Relaxed surfaces of CaMg6Ga2 (P4/mmm)

Miller indices refer to the conventional cell with roughly a = 4.5 Å, c = 10.4 Å. A slab's termination, or an adsorbate's site, needn't be the most stable one. Unless it was free, the lattice is the bulk crystal's, which may come from another functional.

A (112) slab with N added as an adsorbate (3 Ca, 6 Ga, 18 Mg and 1 N atoms), relaxed in RPBE with the first 15 atoms held:
28
Lattice="6.393 0 0 0 12.3419 0 0 0 21.7891" pbc="T T F"
Ga 0 6.202 6.262
Mg 1.584 3.931 6.734
Mg 4.809 3.931 6.734
Mg 3.196 1.173 6.788
Mg 0 1.187 6.899
Mg 1.602 10.768 6.998
Mg 4.791 10.768 6.998
Ca 3.196 7.232 7.11
Ga 0 8.441 7.346
Ga 3.196 4.635 8.966
Mg 1.585 2.365 9.543
Mg 4.808 2.365 9.543
Ca 0 5.719 9.645
Mg 0 11.89 9.645
Mg 3.196 11.89 9.645
Mg 1.55 9.093 9.713
Mg 4.779 9.117 9.675
Ga 3.157 6.846 10.243
Ga 0.03 2.386 11.806
Ca 4.162 4.419 12.21
Mg 1.661 0.322 12.308
Mg 4.731 0.357 12.316
N 6.109 5.885 12.268
Mg 1.407 7.243 12.373
Mg 4.833 7.486 12.357
Mg 6.374 10.089 12.37
Mg 3.143 10.015 12.498
Ga 1.034 4.553 12.818

A (112) slab with N added as an adsorbate (3 Ca, 6 Ga, 18 Mg and 1 N atoms), relaxed in RPBE with the first 15 atoms held:
28
Lattice="6.393 0 0 0 12.3419 0 0 0 21.7891" pbc="T T F"
Ga 0 6.202 6.262
Mg 1.584 3.931 6.734
Mg 4.809 3.931 6.734
Mg 3.196 1.173 6.788
Mg 0 1.187 6.899
Mg 1.602 10.768 6.998
Mg 4.791 10.768 6.998
Ca 3.196 7.232 7.11
Ga 0 8.441 7.346
Ga 3.196 4.635 8.966
Mg 1.585 2.365 9.543
Mg 4.808 2.365 9.543
Ca 0 5.719 9.645
Mg 0 11.89 9.645
Mg 3.196 11.89 9.645
Mg 4.604 9.154 9.624
Mg 1.372 8.955 10.082
Ga 3.394 6.774 10.374
Ga 6.371 3.026 11.9
Ca 3.313 4.172 12.155
N 0.951 8.951 12.224
Mg 1.522 0.752 12.278
Mg 4.645 0.783 12.262
Mg 5.431 7.736 12.374
Mg 2.795 10.156 12.432
Mg 6.108 10.556 12.457
Mg 1.992 7.267 12.73
Ga 0.166 5.205 13.022

A (112) slab with N added as an adsorbate (3 Ca, 6 Ga, 18 Mg and 1 N atoms), relaxed in RPBE with the first 15 atoms held:
28
Lattice="6.393 0 0 0 12.3419 0 0 0 21.7891" pbc="T T F"
Ga 0 6.202 6.262
Mg 1.584 3.931 6.734
Mg 4.809 3.931 6.734
Mg 3.196 1.173 6.788
Mg 0 1.187 6.899
Mg 1.602 10.768 6.998
Mg 4.791 10.768 6.998
Ca 3.196 7.232 7.11
Ga 0 8.441 7.346
Ga 3.196 4.635 8.966
Mg 1.585 2.365 9.543
Mg 4.808 2.365 9.543
Ca 0 5.719 9.645
Mg 0 11.89 9.645
Mg 3.196 11.89 9.645
Mg 4.752 9.081 9.676
Mg 1.565 9.071 10.112
Ga 3.26 6.751 10.313
Ga 6.363 3.004 11.92
Mg 1.586 0.73 12.228
Ca 3.235 4.168 12.168
N 1.494 9.233 12.202
Mg 4.753 0.688 12.275
Mg 4.904 7.438 12.501
Mg 3.195 10.252 12.538
Mg 6.258 10.336 12.493
Mg 1.729 7.316 12.684
Ga 0.052 5.186 13.059

A (112) slab with N added as an adsorbate (3 Ca, 6 Ga, 18 Mg and 1 N atoms), relaxed in RPBE with the first 15 atoms held:
28
Lattice="6.393 0 0 0 12.3419 0 0 0 21.7891" pbc="T T F"
Ga 0 6.202 6.262
Mg 1.584 3.931 6.734
Mg 4.809 3.931 6.734
Mg 3.196 1.173 6.788
Mg 0 1.187 6.899
Mg 1.602 10.768 6.998
Mg 4.791 10.768 6.998
Ca 3.196 7.232 7.11
Ga 0 8.441 7.346
Ga 3.196 4.635 8.966
Mg 1.585 2.365 9.543
Mg 4.808 2.365 9.543
Ca 0 5.719 9.645
Mg 0 11.89 9.645
Mg 3.196 11.89 9.645
Mg 1.515 8.983 9.826
Mg 4.878 8.983 9.826
Ga 3.196 6.722 10.292
N 0 8.428 11.269
Ga 0 2.969 11.904
Ca 3.196 4.192 12.164
Mg 1.614 0.67 12.271
Mg 4.779 0.67 12.271
Mg 0 10.249 12.335
Mg 1.534 7.475 12.407
Mg 4.859 7.475 12.407
Mg 3.196 10.325 12.618
Ga 0 5.164 13.074

A (112) slab (3 Ca, 6 Ga and 18 Mg atoms), relaxed in RPBE with the first 15 atoms held:
27
Lattice="6.393 0 0 0 12.3419 0 0 0 21.7891" pbc="T T F"
Ga 0 6.202 6.262
Mg 1.584 3.931 6.734
Mg 4.809 3.931 6.734
Mg 3.196 1.173 6.788
Mg 0 1.187 6.899
Mg 1.602 10.768 6.998
Mg 4.791 10.768 6.998
Ca 3.196 7.232 7.11
Ga 0 8.441 7.346
Ga 3.196 4.635 8.966
Mg 1.585 2.365 9.543
Mg 4.808 2.365 9.543
Ca 0 5.719 9.645
Mg 0 11.89 9.645
Mg 3.196 11.89 9.645
Mg 1.59 9.075 9.735
Mg 4.808 9.074 9.737
Ga 3.199 6.803 10.303
Ga 0.005 2.986 11.944
Ca 3.206 4.206 12.163
Mg 1.604 0.655 12.267
Mg 4.798 0.656 12.269
Mg 0.006 10.238 12.344
Mg 1.594 7.499 12.538
Mg 4.815 7.493 12.54
Mg 3.203 10.25 12.48
Ga 0.018 5.228 13.014

A (112) slab with H added as an adsorbate (3 Ca, 6 Ga, 1 H and 18 Mg atoms), relaxed in RPBE with the first 15 atoms held:
28
Lattice="6.393 0 0 0 12.3419 0 0 0 21.7891" pbc="T T F"
Ga 0 6.202 6.262
Mg 1.584 3.931 6.734
Mg 4.809 3.931 6.734
Mg 3.196 1.173 6.788
Mg 0 1.187 6.899
Mg 1.602 10.768 6.998
Mg 4.791 10.768 6.998
Ca 3.196 7.232 7.11
Ga 0 8.441 7.346
Ga 3.196 4.635 8.966
Mg 1.585 2.365 9.543
Mg 4.808 2.365 9.543
Ca 0 5.719 9.645
Mg 0 11.89 9.645
Mg 3.196 11.89 9.645
Mg 1.581 9.064 9.726
Mg 4.799 9.075 9.719
Ga 3.199 6.809 10.31
Ga 6.391 2.964 11.891
Ca 3.148 4.226 12.197
Mg 1.606 0.655 12.262
Mg 4.79 0.666 12.257
Mg 0.013 10.245 12.35
Mg 1.589 7.458 12.517
Mg 4.851 7.531 12.492
Mg 3.209 10.246 12.468
Ga 6.279 5.209 13.058
H 1.565 5.556 13.522

A (112) slab with H added as an adsorbate (3 Ca, 6 Ga, 1 H and 18 Mg atoms), relaxed in RPBE with the first 15 atoms held:
28
Lattice="6.393 0 0 0 12.3419 0 0 0 21.7891" pbc="T T F"
Ga 0 6.202 6.262
Mg 1.584 3.931 6.734
Mg 4.809 3.931 6.734
Mg 3.196 1.173 6.788
Mg 0 1.187 6.899
Mg 1.602 10.768 6.998
Mg 4.791 10.768 6.998
Ca 3.196 7.232 7.11
Ga 0 8.441 7.346
Ga 3.196 4.635 8.966
Mg 1.585 2.365 9.543
Mg 4.808 2.365 9.543
Ca 0 5.719 9.645
Mg 0 11.89 9.645
Mg 3.196 11.89 9.645
Mg 1.582 9.066 9.738
Mg 4.811 9.066 9.738
Ga 3.196 6.784 10.334
Ga 0 3.027 11.851
Ca 3.196 4.051 12.248
Mg 1.65 0.792 12.333
Mg 4.743 0.792 12.333
Mg 0 10.306 12.366
Mg 3.196 10.259 12.397
Mg 1.584 7.499 12.55
Mg 4.809 7.499 12.55
Ga 0 5.224 13.005
H 3.196 1.777 13.13

A (112) slab with H added as an adsorbate (3 Ca, 6 Ga, 1 H and 18 Mg atoms), relaxed in RPBE with the first 15 atoms held:
28
Lattice="6.393 0 0 0 12.3419 0 0 0 21.7891" pbc="T T F"
Ga 0 6.202 6.262
Mg 1.584 3.931 6.734
Mg 4.809 3.931 6.734
Mg 3.196 1.173 6.788
Mg 0 1.187 6.899
Mg 1.602 10.768 6.998
Mg 4.791 10.768 6.998
Ca 3.196 7.232 7.11
Ga 0 8.441 7.346
Ga 3.196 4.635 8.966
Mg 1.585 2.365 9.543
Mg 4.808 2.365 9.543
Ca 0 5.719 9.645
Mg 0 11.89 9.645
Mg 3.196 11.89 9.645
Mg 1.6 9.069 9.742
Mg 4.793 9.069 9.742
Ga 3.196 6.803 10.318
Ga 0 2.999 11.94
Ca 3.196 4.187 12.16
Mg 1.594 0.649 12.263
Mg 4.799 0.649 12.263
Mg 0 10.259 12.287
Mg 3.196 10.226 12.472
Mg 1.606 7.485 12.584
Mg 4.787 7.485 12.584
Ga 0 5.216 13.071
H 3.196 8.402 13.444

A (112) slab with H added as an adsorbate (3 Ca, 6 Ga, 1 H and 18 Mg atoms), relaxed in RPBE with the first 15 atoms held:
28
Lattice="6.393 0 0 0 12.3419 0 0 0 21.7891" pbc="T T F"
Ga 0 6.202 6.262
Mg 1.584 3.931 6.734
Mg 4.809 3.931 6.734
Mg 3.196 1.173 6.788
Mg 0 1.187 6.899
Mg 1.602 10.768 6.998
Mg 4.791 10.768 6.998
Ca 3.196 7.232 7.11
Ga 0 8.441 7.346
Ga 3.196 4.635 8.966
Mg 1.585 2.365 9.543
Mg 4.808 2.365 9.543
Ca 0 5.719 9.645
Mg 0 11.89 9.645
Mg 3.196 11.89 9.645
Mg 1.584 9.081 9.721
Mg 4.809 9.081 9.721
Ga 3.196 6.818 10.278
Ga 0 3.025 11.859
Ca 3.196 4.215 12.136
Mg 1.599 0.678 12.261
Mg 4.794 0.678 12.261
Mg 0 10.25 12.35
Mg 1.578 7.492 12.493
Mg 4.815 7.492 12.493
Mg 3.196 10.255 12.466
Ga 0 5.243 13.107
H 0 4.947 14.683
